Relaxed structures from a DFT study of As on N's site at the threading edge (a-type) dislocation in GaN (P63mc)

They can include metastable forms and reference structures, such as a clean host or a free molecule. Learned potentials proposed many of the starting structures, and made any amorphous part.

The defect in the dipole's cell (AsGa340N339, charge -2), relaxed in r2SCAN:
680
Lattice="27.1054 0 -0.0001 1.511 27.6512 -0.0001 0 0 10.3674" pbc="T T T"
Ga 7.862 4.756 -0.001
Ga 19.522 7.008 0
Ga 16.333 7.073 0
Ga 17.974 9.8 0.005
Ga 21.076 9.763 0.004
Ga 24.17 9.837 0.003
Ga 14.909 9.94 0.005
Ga 27.199 10.035 0.001
Ga 11.896 10.135 0.004
Ga 8.97 10.419 -0.001
Ga 19.522 12.529 0.007
Ga 22.591 12.543 0.003
Ga 16.492 12.679 0.008
Ga 25.6 12.748 0
Ga 13.503 12.899 0.006
Ga 1.451 13.051 -0.001
Ga 10.529 13.127 0.005
Ga 4.456 13.264 0.002
Ga 7.517 13.287 0.004
Ga 18.037 15.383 0.007
Ga 15.08 15.668 0.009
Ga 12.081 15.866 0.009
Ga 2.905 15.971 0.002
Ga 9.05 16.016 0.007
Ga 5.975 16.056 0.005
Ga 16.737 18.427 0.012
Ga 13.695 18.61 0.013
Ga 1.295 18.682 0
Ga 4.39 18.797 0.003
Ga 7.511 18.818 0.005
Ga 10.623 18.751 0.008
Ga 15.498 21.313 0.006
Ga 9.112 21.548 0.003
Ga 12.313 21.458 0.005
Ga 5.901 21.563 0.001
Ga 21.016 23.704 0.007
Ga 17.451 24.003 0.004
Ga 14.112 24.101 0.004
Ga 10.794 24.239 0.001
Ga 7.503 24.293 -0.001
Ga 15.908 26.705 0.002
Ga 12.537 26.855 0
Ga 19.624 17.932 0.069
Ga 18.551 21.362 0.116
N 21.079 9.772 1.947
N 24.173 9.851 1.945
N 27.213 10.05 1.944
N 11.879 10.152 1.95
N 3.036 10.376 1.926
N 8.943 10.424 1.928
N 5.989 10.653 1.904
N 19.527 12.549 1.942
N 22.579 12.567 1.937
N 16.501 12.695 1.949
N 25.586 12.767 1.939
N 1.44 13.063 1.938
N 10.534 13.139 1.944
N 4.441 13.293 1.933
N 7.528 13.316 1.935
N 21.043 15.266 1.915
N 18.04 15.405 1.938
N 24.029 15.459 1.928
N 26.981 15.776 1.937
N 2.892 15.987 1.94
N 9.06 16.033 1.946
N 5.974 16.068 1.943
N 22.486 18.108 1.894
N 16.688 18.437 1.948
N 25.375 18.488 1.927
N 1.295 18.691 1.941
N 4.39 18.8 1.946
N 7.512 18.821 1.95
N 23.483 21.161 1.926
N 26.601 21.34 1.946
N 19.519 1.532 1.962
N 16.185 1.594 1.963
N 22.857 1.574 1.961
N 26.249 1.727 1.96
N 12.806 1.761 1.963
N 2.557 1.913 1.963
N 9.414 1.936 1.965
N 5.99 2.094 1.971
N 17.88 4.281 1.959
N 21.163 4.264 1.958
N 24.47 4.335 1.958
N 14.583 4.378 1.961
N 0.727 4.496 1.96
N 11.238 4.547 1.963
N 4.163 4.712 1.969
N 7.816 4.736 1.971
N 19.524 7.008 1.955
N 22.733 7.027 1.954
N 16.322 7.076 1.956
N 25.955 7.142 1.954
N 13.119 7.219 1.958
N 2.092 7.362 1.952
N 9.891 7.424 1.955
N 5.212 7.8 1.953
N 6.78 7.813 1.954
N 17.977 9.811 1.95
N 14.905 9.954 1.952
N 13.51 12.918 1.951
N 15.084 15.684 1.954
N 12.088 15.882 1.951
N 19.558 18.041 1.974
N 13.678 18.624 1.955
N 10.621 18.759 1.952
N 18.518 21.193 2.027
N 15.458 21.308 1.958
N 2.692 21.484 1.95
N 9.109 21.541 1.956
N 12.298 21.454 1.957
N 5.903 21.553 1.953
N 21.021 23.636 1.977
N 17.477 23.914 1.97
N 24.568 23.897 1.96
N 14.115 24.075 1.964
N 27.965 24.082 1.956
N 4.202 24.226 1.957
N 10.797 24.219 1.961
N 7.504 24.273 1.959
N 19.34 26.465 1.968
N 22.715 26.459 1.967
N 26.143 26.635 1.961
N 15.918 26.657 1.966
N 2.444 26.816 1.959
N 12.54 26.827 1.963
N 5.829 26.972 1.963
N 9.173 26.976 1.964
Ga 19.889 19.924 2.416
Ga 22.136 19.942 2.463
Ga 17.845 0.676 2.589
Ga 21.191 0.669 2.589
Ga 14.459 0.843 2.593
Ga 24.585 0.822 2.589
Ga 0.887 1.002 2.59
Ga 11.074 1.015 2.592
Ga 4.306 1.176 2.588
Ga 7.674 1.181 2.589
Ga 16.213 3.44 2.591
Ga 19.518 3.377 2.591
Ga 22.829 3.418 2.59
Ga 12.874 3.598 2.592
Ga 26.184 3.562 2.59
Ga 2.481 3.752 2.594
Ga 9.493 3.777 2.595
Ga 5.992 3.972 2.595
Ga 17.907 6.119 2.594
Ga 21.134 6.101 2.593
Ga 14.683 6.218 2.593
Ga 24.374 6.17 2.591
Ga 0.529 6.327 2.59
Ga 11.446 6.382 2.592
Ga 3.817 6.529 2.592
Ga 8.175 6.555 2.594
Ga 19.52 8.842 2.597
Ga 16.4 8.912 2.599
Ga 22.651 8.86 2.596
Ga 25.76 8.973 2.596
Ga 13.322 9.057 2.599
Ga 1.702 9.182 2.597
Ga 10.292 9.25 2.6
Ga 4.612 9.552 2.592
Ga 7.379 9.571 2.592
Ga 17.979 11.64 2.6
Ga 21.06 11.598 2.596
Ga 24.138 11.679 2.595
Ga 14.942 11.793 2.601
Ga 27.157 11.889 2.593
Ga 11.947 11.999 2.598
Ga 3.011 12.194 2.594
Ga 8.975 12.242 2.597
Ga 5.991 12.406 2.596
Ga 19.513 14.365 2.595
Ga 22.584 14.382 2.59
Ga 16.492 14.524 2.603
Ga 25.591 14.599 2.589
Ga 13.524 14.766 2.6
Ga 1.444 14.894 2.591
Ga 10.53 14.97 2.599
Ga 4.451 15.097 2.596
Ga 7.51 15.12 2.599
Ga 21.053 17.059 2.581
Ga 18.025 17.217 2.614
Ga 24.023 17.284 2.575
Ga 15.123 17.533 2.601
Ga 26.947 17.614 2.587
Ga 12.111 17.721 2.6
Ga 2.869 17.811 2.593
Ga 5.957 17.891 2.596
Ga 9.052 17.857 2.598
Ga 16.929 20.258 2.623
Ga 25.102 20.307 2.582
Ga 1.133 20.518 2.587
Ga 13.834 20.46 2.599
Ga 4.315 20.63 2.59
Ga 10.681 20.593 2.595
Ga 7.504 20.653 2.593
Ga 22.911 22.929 2.578
Ga 19.138 22.964 2.617
Ga 15.74 23.134 2.592
Ga 26.327 23.158 2.58
Ga 2.568 23.316 2.585
Ga 12.418 23.29 2.591
Ga 5.865 23.39 2.589
Ga 9.138 23.379 2.591
Ga 21.028 25.546 2.587
Ga 17.579 25.745 2.597
Ga 24.473 25.729 2.587
Ga 14.19 25.911 2.593
Ga 27.888 25.914 2.587
Ga 4.167 26.068 2.587
Ga 7.501 26.119 2.589
Ga 10.827 26.063 2.59
N 26.175 3.585 4.55
N 17.911 6.128 4.547
N 21.127 6.112 4.546
N 14.708 6.222 4.546
N 24.348 6.18 4.544
N 0.448 6.324 4.54
N 11.532 6.373 4.542
N 3.562 6.494 4.521
N 8.438 6.519 4.523
N 19.516 8.84 4.541
N 16.403 8.906 4.542
N 22.645 8.859 4.539
N 13.34 9.046 4.541
N 25.744 8.965 4.536
N 1.665 9.166 4.532
N 10.334 9.23 4.536
N 4.541 9.541 4.504
N 7.455 9.56 4.505
N 17.968 11.627 4.539
N 21.059 11.588 4.535
N 24.146 11.665 4.532
N 14.937 11.781 4.542
N 27.164 11.876 4.533
N 11.944 11.982 4.542
N 3.009 12.19 4.525
N 8.982 12.238 4.529
N 5.993 12.372 4.516
N 19.5 14.34 4.527
N 22.595 14.357 4.521
N 16.489 14.519 4.541
N 25.599 14.588 4.526
N 13.517 14.747 4.544
N 1.452 14.883 4.53
N 10.525 14.959 4.54
N 4.459 15.079 4.53
N 7.504 15.103 4.533
N 21.054 16.987 4.487
N 18.059 17.224 4.533
N 24.003 17.278 4.503
N 15.142 17.516 4.549
N 26.933 17.602 4.53
N 12.117 17.707 4.547
N 2.866 17.8 4.536
N 9.05 17.846 4.543
N 5.954 17.882 4.539
N 20.236 19.847 4.508
N 21.813 19.857 4.504
N 24.954 20.293 4.532
N 28.193 20.513 4.542
N 4.302 20.629 4.544
N 7.503 20.652 4.547
N 26.306 23.167 4.548
N 2.561 23.327 4.548
N 5.863 23.399 4.549
N 17.841 0.702 4.557
N 21.194 0.698 4.556
N 14.462 0.864 4.555
N 24.584 0.852 4.552
N 0.885 1.031 4.553
N 11.078 1.037 4.556
N 4.31 1.208 4.558
N 7.671 1.21 4.559
N 19.517 3.397 4.552
N 22.827 3.442 4.55
N 16.214 3.46 4.552
N 12.884 3.613 4.552
N 2.466 3.769 4.557
N 9.511 3.788 4.559
N 5.993 4.034 4.571
N 17.097 20.238 4.561
N 13.89 20.451 4.558
N 10.696 20.588 4.551
N 19.194 22.969 4.569
N 22.863 22.955 4.551
N 15.765 23.131 4.56
N 12.427 23.295 4.555
N 9.139 23.386 4.552
N 21.029 25.579 4.565
N 17.588 25.756 4.562
N 24.469 25.753 4.554
N 14.195 25.927 4.556
N 27.885 25.939 4.551
N 4.17 26.091 4.552
N 7.502 26.136 4.553
N 10.825 26.082 4.556
Ga 4.885 7.713 5.087
Ga 7.111 7.732 5.089
Ga 19.648 18.072 5.127
Ga 18.826 21.132 5.124
Ga 16.184 1.615 5.182
Ga 19.519 1.551 5.18
Ga 22.858 1.599 5.18
Ga 12.81 1.778 5.182
Ga 26.246 1.752 5.18
Ga 2.553 1.936 5.18
Ga 9.419 1.954 5.181
Ga 5.991 2.127 5.178
Ga 17.88 4.29 5.181
Ga 21.161 4.275 5.181
Ga 24.464 4.348 5.179
Ga 14.589 4.387 5.18
Ga 0.708 4.505 5.176
Ga 11.258 4.55 5.177
Ga 4.119 4.732 5.181
Ga 7.863 4.755 5.183
Ga 19.522 7.008 5.184
Ga 22.72 7.029 5.182
Ga 16.333 7.073 5.184
Ga 25.911 7.139 5.18
Ga 13.165 7.211 5.181
Ga 1.946 7.348 5.179
Ga 10.041 7.406 5.182
Ga 17.974 9.802 5.189
Ga 21.076 9.766 5.187
Ga 24.168 9.842 5.186
Ga 14.91 9.942 5.189
Ga 27.197 10.039 5.185
Ga 11.896 10.134 5.188
Ga 3.014 10.372 5.181
Ga 8.97 10.419 5.183
Ga 5.991 10.575 5.171
Ga 19.521 12.535 5.19
Ga 22.585 12.554 5.187
Ga 16.496 12.687 5.192
Ga 25.593 12.758 5.183
Ga 13.503 12.899 5.191
Ga 1.448 13.054 5.183
Ga 10.529 13.127 5.189
Ga 4.455 13.265 5.185
Ga 7.517 13.287 5.187
Ga 21.044 15.241 5.189
Ga 18.052 15.409 5.199
Ga 24.026 15.459 5.177
Ga 15.08 15.666 5.194
Ga 26.987 15.763 5.181
Ga 12.082 15.866 5.193
Ga 2.9 15.972 5.186
Ga 9.049 16.017 5.191
Ga 5.973 16.056 5.188
Ga 22.421 18.101 5.159
Ga 16.727 18.414 5.213
Ga 25.336 18.473 5.179
Ga 13.698 18.609 5.196
Ga 1.278 18.682 5.184
Ga 4.383 18.796 5.187
Ga 7.509 18.818 5.189
Ga 10.623 18.751 5.193
Ga 23.222 21.133 5.156
Ga 15.558 21.296 5.198
Ga 26.513 21.334 5.172
Ga 2.663 21.491 5.18
Ga 9.114 21.547 5.187
Ga 12.329 21.455 5.189
Ga 5.895 21.561 5.184
Ga 21.031 23.7 5.196
Ga 17.505 23.914 5.193
Ga 24.549 23.912 5.182
Ga 14.13 24.087 5.185
Ga 27.952 24.102 5.179
Ga 4.198 24.247 5.18
Ga 10.8 24.235 5.184
Ga 7.503 24.291 5.183
Ga 19.341 26.495 5.183
Ga 22.718 26.492 5.18
Ga 15.926 26.676 5.185
Ga 26.14 26.664 5.181
Ga 2.442 26.844 5.18
Ga 12.543 26.848 5.183
Ga 5.832 26.998 5.18
Ga 9.17 27 5.181
N 19.586 18.081 7.036
N 18.572 21.183 7.048
N 19.519 1.532 7.145
N 16.186 1.594 7.147
N 22.857 1.574 7.145
N 26.25 1.727 7.144
N 12.806 1.76 7.146
N 2.558 1.914 7.146
N 9.414 1.935 7.148
N 17.88 4.281 7.143
N 21.163 4.264 7.142
N 24.47 4.335 7.142
N 14.583 4.378 7.144
N 0.727 4.496 7.144
N 11.238 4.547 7.146
N 19.524 7.008 7.139
N 22.733 7.028 7.137
N 16.322 7.077 7.14
N 25.955 7.142 7.137
N 13.12 7.22 7.141
N 2.092 7.361 7.135
N 9.892 7.424 7.138
N 5.212 7.8 7.137
N 6.78 7.813 7.138
N 17.977 9.813 7.134
N 21.079 9.774 7.131
N 24.173 9.851 7.129
N 14.907 9.957 7.136
N 27.213 10.049 7.127
N 11.879 10.152 7.133
N 3.037 10.376 7.11
N 8.943 10.424 7.112
N 5.989 10.653 7.088
N 19.528 12.552 7.125
N 22.578 12.569 7.12
N 16.505 12.702 7.132
N 25.588 12.764 7.121
N 13.512 12.921 7.135
N 1.44 13.063 7.121
N 10.535 13.14 7.128
N 4.441 13.293 7.116
N 7.529 13.316 7.118
N 21.043 15.276 7.107
N 18.051 15.424 7.129
N 24.035 15.452 7.107
N 15.088 15.689 7.138
N 26.983 15.775 7.122
N 12.09 15.883 7.134
N 2.893 15.987 7.124
N 9.061 16.033 7.13
N 5.975 16.068 7.127
N 22.506 18.086 7.069
N 25.381 18.487 7.115
N 13.687 18.623 7.138
N 1.299 18.691 7.123
N 4.392 18.8 7.129
N 7.515 18.821 7.133
N 10.625 18.759 7.136
N 23.514 21.176 7.079
N 15.483 21.307 7.146
N 26.613 21.344 7.118
N 2.697 21.485 7.13
N 9.112 21.54 7.139
N 12.308 21.452 7.141
N 5.906 21.553 7.136
N 24.572 23.899 7.146
N 14.116 24.074 7.145
N 27.968 24.084 7.139
N 4.204 24.226 7.14
N 10.798 24.218 7.144
N 7.505 24.273 7.143
N 26.145 26.637 7.144
N 15.919 26.655 7.146
N 2.445 26.817 7.143
N 12.541 26.826 7.146
N 5.829 26.972 7.146
N 9.173 26.975 7.148
N 5.991 2.094 7.154
N 4.163 4.712 7.152
N 7.817 4.736 7.154
N 16.702 18.448 7.151
N 21.027 23.63 7.174
N 17.478 23.906 7.152
N 19.342 26.463 7.154
N 22.714 26.458 7.151
Ga 19.942 19.948 7.464
Ga 22.204 19.923 7.603
Ga 21.041 17.082 7.748
Ga 17.846 0.676 7.773
Ga 21.191 0.668 7.772
Ga 14.459 0.842 7.774
Ga 24.585 0.823 7.772
Ga 0.888 1.003 7.773
Ga 11.074 1.015 7.775
Ga 4.306 1.177 7.771
Ga 7.674 1.181 7.772
Ga 16.214 3.44 7.775
Ga 19.518 3.377 7.774
Ga 22.829 3.418 7.773
Ga 12.874 3.598 7.775
Ga 26.184 3.563 7.773
Ga 2.481 3.752 7.777
Ga 9.494 3.777 7.778
Ga 5.992 3.972 7.778
Ga 17.907 6.12 7.777
Ga 21.134 6.101 7.776
Ga 14.683 6.218 7.777
Ga 24.374 6.17 7.775
Ga 0.529 6.327 7.774
Ga 11.446 6.383 7.775
Ga 3.817 6.529 7.775
Ga 8.175 6.556 7.778
Ga 19.52 8.842 7.78
Ga 16.401 8.914 7.782
Ga 22.651 8.861 7.779
Ga 25.76 8.973 7.779
Ga 13.323 9.058 7.783
Ga 1.703 9.181 7.781
Ga 10.292 9.25 7.783
Ga 4.613 9.552 7.776
Ga 7.38 9.571 7.776
Ga 17.98 11.643 7.783
Ga 21.061 11.599 7.779
Ga 24.138 11.679 7.777
Ga 14.945 11.797 7.783
Ga 27.159 11.887 7.776
Ga 11.948 12.001 7.782
Ga 3.012 12.194 7.777
Ga 8.976 12.242 7.78
Ga 5.991 12.406 7.779
Ga 19.515 14.368 7.779
Ga 22.586 14.385 7.771
Ga 16.5 14.536 7.782
Ga 25.595 14.593 7.771
Ga 13.528 14.769 7.783
Ga 1.447 14.893 7.775
Ga 10.533 14.971 7.782
Ga 4.453 15.096 7.78
Ga 7.511 15.12 7.782
Ga 18.077 17.255 7.773
Ga 24.037 17.27 7.76
Ga 15.136 17.539 7.79
Ga 26.954 17.613 7.771
Ga 12.117 17.722 7.783
Ga 2.873 17.811 7.777
Ga 5.959 17.891 7.779
Ga 9.055 17.858 7.782
Ga 16.997 20.286 7.773
Ga 25.125 20.313 7.757
Ga 1.141 20.52 7.765
Ga 13.85 20.46 7.775
Ga 4.319 20.631 7.772
Ga 10.687 20.593 7.777
Ga 7.506 20.653 7.776
Ga 19.122 22.931 7.774
Ga 22.922 22.923 7.772
Ga 15.738 23.137 7.772
Ga 26.331 23.159 7.763
Ga 2.57 23.316 7.768
Ga 12.42 23.289 7.773
Ga 5.866 23.39 7.772
Ga 9.139 23.379 7.774
Ga 21.028 25.54 7.773
Ga 17.58 25.743 7.77
Ga 24.474 25.73 7.769
Ga 14.19 25.911 7.774
Ga 27.889 25.915 7.77
Ga 4.168 26.068 7.771
Ga 7.502 26.119 7.772
Ga 10.827 26.062 7.773
N 22.203 19.835 9.644
N 17.843 0.709 9.74
N 21.195 0.699 9.739
N 14.453 0.884 9.736
N 24.585 0.855 9.735
N 0.886 1.033 9.737
N 11.074 1.043 9.739
N 4.31 1.21 9.742
N 7.67 1.212 9.743
N 19.518 3.399 9.735
N 22.827 3.442 9.734
N 16.214 3.463 9.735
N 12.881 3.62 9.735
N 26.175 3.586 9.734
N 2.466 3.769 9.741
N 9.509 3.791 9.742
N 17.911 6.129 9.73
N 21.128 6.112 9.729
N 14.708 6.223 9.729
N 24.349 6.179 9.727
N 0.449 6.323 9.723
N 11.531 6.375 9.726
N 3.562 6.494 9.704
N 8.438 6.519 9.706
N 19.517 8.839 9.725
N 16.402 8.905 9.726
N 22.646 8.857 9.722
N 13.339 9.045 9.724
N 25.746 8.962 9.719
N 1.667 9.164 9.716
N 10.334 9.232 9.72
N 4.542 9.54 9.687
N 7.455 9.56 9.689
N 17.968 11.624 9.722
N 21.06 11.585 9.718
N 24.151 11.658 9.715
N 14.933 11.776 9.724
N 27.17 11.87 9.716
N 11.944 11.982 9.725
N 3.011 12.188 9.709
N 8.982 12.238 9.712
N 5.994 12.371 9.699
N 19.503 14.333 9.711
N 22.613 14.342 9.702
N 16.477 14.505 9.72
N 25.616 14.573 9.709
N 13.517 14.749 9.728
N 1.46 14.879 9.714
N 10.525 14.958 9.723
N 4.463 15.078 9.714
N 7.505 15.102 9.716
N 21.076 16.972 9.672
N 18.051 17.197 9.706
N 24.055 17.244 9.688
N 15.145 17.523 9.734
N 26.959 17.595 9.712
N 12.117 17.707 9.73
N 2.878 17.798 9.719
N 9.051 17.845 9.726
N 5.959 17.88 9.722
N 17.055 20.286 9.743
N 25.079 20.301 9.712
N 1.129 20.514 9.722
N 13.864 20.451 9.735
N 4.315 20.629 9.727
N 10.689 20.588 9.733
N 7.505 20.652 9.73
N 22.89 22.945 9.743
N 19.094 23.077 9.746
N 15.739 23.153 9.745
N 26.323 23.173 9.732
N 2.568 23.331 9.732
N 12.418 23.299 9.738
N 5.865 23.401 9.733
N 9.137 23.387 9.735
N 21.029 25.583 9.749
N 17.564 25.816 9.735
N 24.473 25.76 9.737
N 14.186 25.939 9.739
N 27.889 25.945 9.734
N 4.171 26.094 9.736
N 7.501 26.138 9.737
N 10.822 26.085 9.739
N 5.993 4.035 9.754
As 20.334 20.043 9.807
Ga 4.886 7.713 10.271
Ga 7.111 7.733 10.273
Ga 16.182 1.62 10.364
Ga 19.52 1.553 10.364
Ga 22.859 1.599 10.363
Ga 12.804 1.788 10.366
Ga 26.247 1.753 10.364
Ga 2.554 1.937 10.364
Ga 9.417 1.956 10.365
Ga 5.991 2.128 10.362
Ga 17.88 4.291 10.365
Ga 21.161 4.276 10.364
Ga 24.464 4.348 10.362
Ga 14.588 4.389 10.363
Ga 0.709 4.505 10.359
Ga 11.255 4.554 10.361
Ga 4.12 4.732 10.365
Ga 22.72 7.028 10.366
Ga 25.912 7.138 10.363
Ga 13.164 7.212 10.365
Ga 1.947 7.347 10.363
Ga 10.041 7.407 10.365
Ga 3.015 10.371 10.364
Ga 5.991 10.575 10.355
Ga 21.06 15.217 10.363
Ga 24.046 15.437 10.364
Ga 26.996 15.759 10.364
Ga 22.483 18.057 10.351
Ga 25.37 18.471 10.357
Ga 23.401 21.144 10.352
Ga 26.578 21.344 10.362
Ga 2.685 21.494 10.365
Ga 24.561 23.923 10.363
Ga 27.961 24.11 10.362
Ga 4.202 24.25 10.364
Ga 19.337 26.505 10.364
Ga 22.719 26.493 10.363
Ga 26.143 26.668 10.365
Ga 2.444 26.847 10.364
Ga 5.832 27 10.364
Ga 9.168 27.002 10.365
